Relaxed structures from a DFT study of these cases:
- solid Mo(iPr-guan)(C3H7N)Cl3 (C3H7N has SMILES CC(C)[N-2]); molecular crystal, 2 formula units per primitive cell, hypothetical packing copied from the W analogue, an ordered model of a disordered crystal
- gaseous Mo(iPr-guan)(C3H7N)Cl3 (C3H7N has SMILES CC(C)[N-2]); 2 formula units per primitive cell, hypothetical packing copied from the W analogue, an ordered model of a disordered crystal

They can include metastable forms, forms that only their symmetry keeps from distorting, and reference structures, such as a clean host or a free molecule. Many lattices were held, and may come from another functional.

The crystal (MoC12H27N4Cl3), relaxed in rev-vdW-DF2 with the lattice free:
{"group": "P-1", "cell": {"a": 8.32, "b": 8.859, "c": 14.699, "alpha": 95.08, "beta": 98.75, "gamma": 116.87}, "sites": [["C", "2i", 0.0037, 0.2906, 0.9944], ["C", "2i", 0.0291, 0.3631, 0.6178], ["C", "2i", 0.0293, 0.728, 0.9063], ["C", "2i", 0.1712, 0.1747, 0.6], ["C", "2i", 0.1916, 0.903, 0.9042], ["C", "2i", 0.3103, 0.8374, 0.628], ["C", "2i", 0.3505, 0.6981, 0.5845], ["C", "2i", 0.3641, 0.4793, 0.6746], ["C", "2i", 0.3846, 0.7287, 0.2149], ["C", "2i", 0.4601, 0.3757, 0.892], ["C", "2i", 0.4672, 0.3263, 0.791], ["C", "2i", 0.4831, 0.7672, 0.5188], ["Cl", "2i", 0.1631, 0.9925, 0.255], ["Cl", "2i", 0.1887, 0.3438, 0.3695], ["Cl", "2i", 0.4501, 0.2065, 0.1285], ["H", "2i", 0.0112, 0.6426, 0.4582], ["H", "2i", 0.0375, 0.1915, 0.9666], ["H", "2i", 0.0512, 0.4854, 0.656], ["H", "2i", 0.0577, 0.624, 0.878], ["H", "2i", 0.0685, 0.0699, 0.6278], ["H", "2i", 0.0851, 0.7429, 0.361], ["H", "2i", 0.1166, 0.4182, 0.993], ["H", "2i", 0.1234, 0.728, 0.0518], ["H", "2i", 0.1254, 0.1552, 0.5232], ["H", "2i", 0.1646, 0.0071, 0.9316], ["H", "2i", 0.2088, 0.7875, 0.6723], ["H", "2i", 0.2126, 0.9141, 0.8325], ["H", "2i", 0.2218, 0.5899, 0.5423], ["H", "2i", 0.2477, 0.6246, 0.1782], ["H", "2i", 0.2547, 0.8878, 0.5725], ["H", "2i", 0.3035, 0.1732, 0.6138], ["H", "2i", 0.3182, 0.9168, 0.9486], ["H", "2i", 0.3309, 0.2185, 0.757], ["H", "2i", 0.3481, 0.4089, 0.8945], ["H", "2i", 0.3777, 0.7593, 0.288], ["H", "2i", 0.3835, 0.1259, 0.4426], ["H", "2i", 0.4096, 0.5122, 0.071], ["H", "2i", 0.4137, 0.8432, 0.1825], ["H", "2i", 0.4224, 0.8142, 0.4634], ["H", "2i", 0.4363, 0.2675, 0.9292], ["H", "2i", 0.4389, 0.9435, 0.6712], ["H", "2i", 0.4931, 0.3352, 0.5139], ["Mo", "2i", 0.3026, 0.287, 0.2365], ["N", "2i", 0.1305, 0.2887, 0.1554], ["N", "2i", 0.1931, 0.3412, 0.6413], ["N", "2i", 0.4305, 0.6371, 0.6584], ["N", "2i", 0.4995, 0.4704, 0.7405]]}

A free molecule (12 C, 3 Cl, 27 H, 1 Mo and 4 N atoms), relaxed in rev-vdW-DF2:
47
pbc="F F F"
H -3.526 1.258 -0.67
H -3.327 3.014 -0.991
H -3.473 1.862 -2.348
H -1.055 3.726 -1.964
H -1.163 2.542 -3.303
H 0.205 2.483 -2.145
H 4.332 -1.441 0.71
H 4.704 -3.189 0.82
H 3.865 -2.358 2.166
H 2.728 -4.91 0.683
H 1.92 -4.058 2.034
H 1.057 -4.292 0.493
H -0.601 2.078 3.32
H -1.751 3.443 3.203
H -0.366 3.327 2.075
H -3.722 0.59 1.724
H -3.706 1.832 3.012
H -2.598 0.429 3.092
H 2.123 1.045 -2.198
H 2.11 -0.293 -3.386
H 2.486 -0.607 -1.667
H 0.564 -2.4 -1.649
H 0.199 -2.005 -3.354
H -1.076 -1.897 -2.102
H 2.733 -2.812 -0.665
H -2.498 2.664 0.98
H -0.227 0.341 -2.77
Cl -1.34 -2.057 0.975
Cl 1.953 1.32 1.396
Cl 0.297 -0.637 3.458
N 1.684 -1.716 0.724
N -1.624 1.777 -1.38
N -1.183 1.028 0.888
N 0.04 0.155 -0.716
C -3.059 1.996 -1.333
C -0.87 2.672 -2.247
C 3.967 -2.412 1.072
C 2.04 -4.092 0.942
C -1.124 2.749 2.623
C -3.077 1.153 2.416
C 1.861 -0.013 -2.351
C -0.009 -1.732 -2.308
C 2.613 -2.76 0.436
C -2.007 1.947 1.661
C 0.377 -0.268 -2.077
C -0.973 1.051 -0.4
Mo 0.494 -0.535 1.121

A free molecule (12 C, 3 Cl, 27 H, 1 Mo and 4 N atoms), relaxed in rev-vdW-DF2:
47
pbc="F F F"
H -2.199 2.991 -0.885
H -3.039 2.49 -2.391
H -3.863 2.351 -0.813
H -3.392 -0.039 -2.692
H -4.177 -0.205 -1.091
H -2.69 -1.133 -1.477
H 2.334 -3.757 1.047
H 3.269 -3.91 2.566
H 3.871 -2.876 1.234
H 3.389 -1.851 4.189
H 3.995 -0.847 2.836
H 2.538 -0.343 3.731
H 0.501 0.604 -3.848
H 1.96 1.355 -3.161
H 0.99 2.244 -4.374
H 0.073 3.989 -1.16
H 0.76 4.222 -2.796
H 1.695 3.367 -1.534
H -1.597 -2.786 -0.127
H -2.166 -2.97 1.558
H -0.427 -2.766 1.205
H -0.393 -0.719 2.855
H -2.143 -0.952 3.14
H -1.516 0.624 2.568
H 1.322 -2.382 2.895
H -0.918 2.361 -2.808
H -2.617 -0.654 0.746
Cl 1.155 1.817 1.56
Cl 1.382 -1.557 -1.753
Cl 3.351 0.862 -0.706
N 1.8 -1.159 1.31
N -2.376 0.914 -1.104
N 0.021 1.284 -1.266
N -0.668 -0.258 0.14
C -2.887 2.256 -1.32
C -3.203 -0.172 -1.61
C 2.97 -3.219 1.763
C 3.091 -1.211 3.346
C 0.938 1.556 -3.515
C 0.688 3.526 -1.947
C -1.44 -2.456 0.911
C -1.399 -0.466 2.49
C 2.228 -2.019 2.367
C 0.095 2.19 -2.404
C -1.596 -0.939 1.046
C -1.045 0.688 -0.803
Mo 1.334 -0.047 0.08
